Relaxed structures from a DFT study of Rh(CH2CHCH2)(CH2CHCH) adsorbed on Rh(111)

They can include metastable forms and reference structures, such as a clean host or a free molecule. Learned potentials proposed many of the starting structures, and made any amorphous part.

A slab (C6H9Rh65), relaxed in rev-vdW-DF2 with the first 32 atoms held:
80
Lattice="10.7803 0 0 -5.3901 9.336 0 0 0 25" pbc="T T F"
Rh 0 1.556 6
Rh 2.695 1.556 6
Rh 5.39 1.556 6
Rh 8.085 1.556 6
Rh -1.347 3.89 6
Rh 1.347 3.89 6
Rh 4.043 3.89 6
Rh 6.738 3.89 6
Rh -2.695 6.224 6
Rh 0 6.224 6
Rh 2.695 6.224 6
Rh 5.39 6.224 6
Rh -4.043 8.558 6
Rh -1.348 8.558 6
Rh 1.348 8.558 6
Rh 4.043 8.558 6
Rh 1.347 0.778 8.2
Rh 4.043 0.778 8.2
Rh 6.738 0.778 8.2
Rh 9.433 0.778 8.2
Rh 0 3.112 8.2
Rh 2.695 3.112 8.2
Rh 5.39 3.112 8.2
Rh 8.085 3.112 8.2
Rh -1.347 5.446 8.2
Rh 1.347 5.446 8.2
Rh 4.043 5.446 8.2
Rh 6.738 5.446 8.2
Rh -2.695 7.78 8.2
Rh 0 7.78 8.2
Rh 2.695 7.78 8.2
Rh 5.39 7.78 8.2
Rh 0.001 0.004 10.362
Rh 2.707 0.004 10.383
Rh 5.378 0.012 10.392
Rh 8.068 0.002 10.365
Rh 1.345 2.345 10.378
Rh 4.033 2.33 10.367
Rh 6.718 2.324 10.377
Rh 9.423 2.338 10.36
Rh -2.697 4.672 10.364
Rh 0.006 4.665 10.382
Rh 2.68 4.659 10.388
Rh 5.38 4.665 10.358
Rh -4.046 7.006 10.353
Rh -1.348 7.022 10.39
Rh 1.337 7.005 10.364
Rh 4.033 7.002 10.36
Rh 2.594 1.507 12.502
Rh -0.044 1.561 12.521
Rh 8.075 1.562 12.53
Rh -1.369 3.888 12.527
Rh 6.732 3.903 12.525
Rh 4.064 3.986 12.514
Rh -2.713 6.212 12.522
Rh 0.002 6.213 12.525
Rh 2.682 6.242 12.53
Rh 5.389 6.242 12.525
Rh -4.076 8.547 12.519
Rh 1.367 8.552 12.53
Rh 4.034 8.563 12.531
Rh 5.38 1.577 12.674
Rh 1.355 3.885 12.748
Rh -1.357 8.527 12.729
Rh 3.622 2.55 14.519
C 5.048 1.191 14.689
C -1.891 8.472 14.806
C -0.611 9.095 14.765
H 0.065 3.921 14.924
C 1.168 3.923 14.911
H 0.251 8.473 15.05
H -2.776 9.088 14.992
H 1.577 4.885 15.249
H -1.956 7.444 15.175
H 5.934 1.526 15.257
H 1.152 1.831 15.519
C 1.731 2.759 15.596
C 2.831 2.801 16.483
H 3.22 3.765 16.831
H 3.029 1.946 17.132

A slab (C6H9Rh65), relaxed in rev-vdW-DF2 with the first 32 atoms held:
80
Lattice="10.7803 0 0 -5.3901 9.336 0 0 0 25" pbc="T T F"
Rh 0 1.556 6
Rh 2.695 1.556 6
Rh 5.39 1.556 6
Rh 8.085 1.556 6
Rh -1.347 3.89 6
Rh 1.347 3.89 6
Rh 4.043 3.89 6
Rh 6.738 3.89 6
Rh -2.695 6.224 6
Rh 0 6.224 6
Rh 2.695 6.224 6
Rh 5.39 6.224 6
Rh -4.043 8.558 6
Rh -1.348 8.558 6
Rh 1.348 8.558 6
Rh 4.043 8.558 6
Rh 1.347 0.778 8.2
Rh 4.043 0.778 8.2
Rh 6.738 0.778 8.2
Rh 9.433 0.778 8.2
Rh 0 3.112 8.2
Rh 2.695 3.112 8.2
Rh 5.39 3.112 8.2
Rh 8.085 3.112 8.2
Rh -1.347 5.446 8.2
Rh 1.347 5.446 8.2
Rh 4.043 5.446 8.2
Rh 6.738 5.446 8.2
Rh -2.695 7.78 8.2
Rh 0 7.78 8.2
Rh 2.695 7.78 8.2
Rh 5.39 7.78 8.2
Rh 1.346 2.322 10.369
Rh 4.058 2.324 10.376
Rh 6.745 2.32 10.391
Rh 9.426 2.332 10.36
Rh -0.003 4.673 10.36
Rh 2.697 4.679 10.369
Rh 5.388 4.676 10.368
Rh 8.08 4.673 10.361
Rh -1.344 7.008 10.367
Rh 1.348 7.013 10.371
Rh 4.041 7.028 10.398
Rh 6.73 7.006 10.364
Rh -2.696 9.334 10.369
Rh -0.007 9.335 10.356
Rh 2.687 9.333 10.372
Rh 5.375 9.329 10.382
Rh 0.029 1.582 12.522
Rh 2.683 1.567 12.533
Rh -1.349 3.915 12.524
Rh 1.34 3.888 12.528
Rh 4.039 3.893 12.533
Rh 6.73 3.914 12.533
Rh -2.701 6.231 12.534
Rh -0.018 6.198 12.523
Rh 2.69 6.184 12.532
Rh 5.395 6.224 12.54
Rh -4.035 8.552 12.535
Rh 5.378 1.582 12.555
Rh 8.074 1.608 12.562
Rh -1.383 8.548 12.568
Rh 1.332 8.509 12.575
Rh 4.036 8.566 12.69
C 9.135 0.594 14.427
H 8.364 1.419 14.51
C 1.838 8.269 14.536
Rh 5.51 0.118 14.636
C 3.238 8.615 14.729
H 10.077 0.908 14.895
H 1.553 7.314 15.016
H 3.856 7.953 15.348
H 2.917 1.081 15.411
H 4.919 2.536 15.823
C 3.806 0.664 15.89
C 4.919 1.493 16.151
H -1.739 9.072 16.452
C 6.126 0.862 16.561
H 7.047 1.446 16.614
H 0.699 9.325 17.221

A slab (C6H9Rh65), relaxed in rev-vdW-DF2 with the first 32 atoms held:
80
Lattice="10.7803 0 0 -5.3901 9.336 0 0 0 25" pbc="T T F"
Rh 0 1.556 6
Rh 2.695 1.556 6
Rh 5.39 1.556 6
Rh 8.085 1.556 6
Rh -1.347 3.89 6
Rh 1.347 3.89 6
Rh 4.043 3.89 6
Rh 6.738 3.89 6
Rh -2.695 6.224 6
Rh 0 6.224 6
Rh 2.695 6.224 6
Rh 5.39 6.224 6
Rh -4.043 8.558 6
Rh -1.348 8.558 6
Rh 1.348 8.558 6
Rh 4.043 8.558 6
Rh 1.347 0.778 8.2
Rh 4.043 0.778 8.2
Rh 6.738 0.778 8.2
Rh 9.433 0.778 8.2
Rh 0 3.112 8.2
Rh 2.695 3.112 8.2
Rh 5.39 3.112 8.2
Rh 8.085 3.112 8.2
Rh -1.347 5.446 8.2
Rh 1.347 5.446 8.2
Rh 4.043 5.446 8.2
Rh 6.738 5.446 8.2
Rh -2.695 7.78 8.2
Rh 0 7.78 8.2
Rh 2.695 7.78 8.2
Rh 5.39 7.78 8.2
Rh 2.681 0.008 10.365
Rh 5.385 0.01 10.355
Rh 8.091 0.01 10.376
Rh 10.77 0.013 10.374
Rh 1.323 2.327 10.393
Rh 4.038 2.346 10.377
Rh 6.744 2.334 10.373
Rh 9.431 2.327 10.379
Rh 0.001 4.663 10.36
Rh 2.704 4.659 10.376
Rh 5.387 4.677 10.385
Rh 8.084 4.664 10.362
Rh -1.356 7.007 10.356
Rh 1.354 7.003 10.361
Rh 4.046 7 10.376
Rh 6.722 6.999 10.383
Rh 2.704 1.562 12.525
Rh 5.379 1.561 12.522
Rh -1.344 3.909 12.523
Rh 1.331 3.893 12.524
Rh 6.753 3.889 12.515
Rh -2.67 6.208 12.525
Rh -0.011 6.232 12.527
Rh 2.642 6.219 12.528
Rh -3.964 8.533 12.531
Rh 3.964 8.521 12.51
Rh -1.341 8.564 12.522
Rh 1.314 8.561 12.518
Rh 8.063 1.554 12.617
Rh 4.035 3.92 12.63
Rh 5.399 6.232 12.749
Rh 0.008 1.558 12.754
Rh 5.351 8.388 14.525
C 8.357 1.549 14.708
C 4.199 4.525 14.653
C 0.09 1.035 14.792
C -1.019 1.929 14.791
C 5.316 5.47 14.819
H 6.308 4.994 14.883
H 8.132 0.521 15.023
H 3.232 4.914 15.007
H 7.661 2.288 15.123
H -0.821 2.97 15.092
H 4.401 3.517 15.058
H 1.026 1.364 15.268
C 5.19 6.677 15.641
H 4.205 6.806 16.125
H 6.041 6.847 16.326

A slab (C6H9Rh65), relaxed in rev-vdW-DF2 with the first 32 atoms held:
80
Lattice="10.7803 0 0 -5.3901 9.336 0 0 0 25" pbc="T T F"
Rh 0 1.556 6
Rh 2.695 1.556 6
Rh 5.39 1.556 6
Rh 8.085 1.556 6
Rh -1.347 3.89 6
Rh 1.347 3.89 6
Rh 4.043 3.89 6
Rh 6.738 3.89 6
Rh -2.695 6.224 6
Rh 0 6.224 6
Rh 2.695 6.224 6
Rh 5.39 6.224 6
Rh -4.043 8.558 6
Rh -1.348 8.558 6
Rh 1.348 8.558 6
Rh 4.043 8.558 6
Rh 1.347 0.778 8.2
Rh 4.043 0.778 8.2
Rh 6.738 0.778 8.2
Rh 9.433 0.778 8.2
Rh 0 3.112 8.2
Rh 2.695 3.112 8.2
Rh 5.39 3.112 8.2
Rh 8.085 3.112 8.2
Rh -1.347 5.446 8.2
Rh 1.347 5.446 8.2
Rh 4.043 5.446 8.2
Rh 6.738 5.446 8.2
Rh -2.695 7.78 8.2
Rh 0 7.78 8.2
Rh 2.695 7.78 8.2
Rh 5.39 7.78 8.2
Rh 8.078 0.001 10.365
Rh -1.35 2.34 10.368
Rh 1.343 2.33 10.365
Rh 4.03 2.328 10.365
Rh 6.727 2.332 10.363
Rh -2.7 4.679 10.367
Rh -0.006 4.684 10.375
Rh 2.689 4.673 10.362
Rh 5.385 4.677 10.364
Rh -4.041 7.026 10.382
Rh -1.362 7.011 10.358
Rh 1.336 7.011 10.361
Rh 4.04 7.008 10.359
Rh -5.377 9.331 10.388
Rh -2.696 9.328 10.391
Rh -0.027 9.332 10.386
Rh -0.031 1.578 12.53
Rh 2.685 1.589 12.527
Rh 5.383 1.567 12.526
Rh 8.066 1.563 12.53
Rh -1.358 3.89 12.543
Rh 1.345 3.887 12.529
Rh 4.034 3.895 12.531
Rh 6.723 3.884 12.532
Rh -2.751 6.179 12.527
Rh 0.044 6.203 12.534
Rh 2.691 6.225 12.528
Rh 5.363 6.214 12.52
Rh 1.35 8.565 12.533
Rh 4.008 8.566 12.526
Rh -4.091 8.576 12.731
Rh -1.348 8.553 12.673
Rh -1.28 6.744 14.608
C -1.861 8.722 14.627
C -4.355 8.076 14.8
C -3.287 9.02 14.758
H 6.651 7.017 14.964
H 1.864 0.708 15.082
H 4.179 0.092 15.166
H 5.461 8.41 15.191
H -1.283 3.927 15.304
C -1.486 4.893 15.776
H 0.619 5.374 16.046
H -2.493 5.01 16.188
C -0.412 5.686 16.24
C -0.691 7.01 16.673
H 0.133 7.696 16.878
H -1.629 7.229 17.194

A slab (C6H9Rh65), relaxed in rev-vdW-DF2 with the first 32 atoms held:
80
Lattice="10.7803 0 0 -5.3901 9.336 0 0 0 25" pbc="T T F"
Rh 0 1.556 6
Rh 2.695 1.556 6
Rh 5.39 1.556 6
Rh 8.085 1.556 6
Rh -1.347 3.89 6
Rh 1.347 3.89 6
Rh 4.043 3.89 6
Rh 6.738 3.89 6
Rh -2.695 6.224 6
Rh 0 6.224 6
Rh 2.695 6.224 6
Rh 5.39 6.224 6
Rh -4.043 8.558 6
Rh -1.348 8.558 6
Rh 1.348 8.558 6
Rh 4.043 8.558 6
Rh 1.347 0.778 8.2
Rh 4.043 0.778 8.2
Rh 6.738 0.778 8.2
Rh 9.433 0.778 8.2
Rh 0 3.112 8.2
Rh 2.695 3.112 8.2
Rh 5.39 3.112 8.2
Rh 8.085 3.112 8.2
Rh -1.347 5.446 8.2
Rh 1.347 5.446 8.2
Rh 4.043 5.446 8.2
Rh 6.738 5.446 8.2
Rh -2.695 7.78 8.2
Rh 0 7.78 8.2
Rh 2.695 7.78 8.2
Rh 5.39 7.78 8.2
Rh -2.702 9.332 10.348
Rh 1.339 2.343 10.362
Rh 4.035 2.344 10.356
Rh 6.739 2.336 10.362
Rh 9.423 2.339 10.366
Rh -2.701 4.695 10.387
Rh -0.009 4.676 10.358
Rh 2.686 4.695 10.39
Rh 5.387 4.675 10.356
Rh -1.366 6.996 10.383
Rh 1.344 7.002 10.379
Rh 4.036 7.003 10.394
Rh 6.732 6.999 10.376
Rh 0.007 9.326 10.368
Rh 2.706 9.323 10.383
Rh 5.383 9.327 10.375
Rh -0.026 1.581 12.531
Rh 2.696 1.577 12.523
Rh 5.378 1.561 12.53
Rh 8.077 1.571 12.536
Rh -1.361 3.897 12.526
Rh 1.32 3.886 12.524
Rh 4.037 3.867 12.519
Rh 6.721 3.878 12.517
Rh 5.357 6.139 12.512
Rh -0.036 6.223 12.521
Rh -1.365 8.581 12.522
Rh 1.305 8.581 12.528
Rh -3.993 8.67 12.515
Rh 2.646 6.217 12.728
Rh 4.044 8.569 12.694
Rh -2.731 6.262 12.773
Rh 5.712 7.473 14.496
C 3.838 8.109 14.716
C 2.735 5.788 14.825
C 2.692 7.209 14.767
C -2.594 6.023 14.933
H -1.515 6.218 15.021
H 1.727 7.685 15.005
H -2.838 4.958 15.055
H 3.685 5.299 15.055
H 1.842 5.255 15.164
H 3.714 9.053 15.275
C -3.398 6.902 15.775
H -2.939 7.855 16.067
H 5.829 5.485 16.334
C 6.155 6.529 16.374
H 5.759 7.118 17.205
